Relaxed structures: Ti2PSe2

In Ti2PSe2, every Ti atom was replaced by V or Sn. Each began in the structure of Ti2PSe2, and the atoms and the lattice relaxed within its symmetry.

V2PSe2 (R-3m), held on the lattice of Ti2PSe2, spin-polarized, relaxed in rev-vdW-DF2 (VASP):
{"group": "R-3m", "cell": {"a": 3.507, "c": 26.61}, "sites": [["P", "3a", 0, 0, 0], ["Se", "6c", 0, 0, 0.228], ["V", "6c", 0, 0, 0.3792]]}
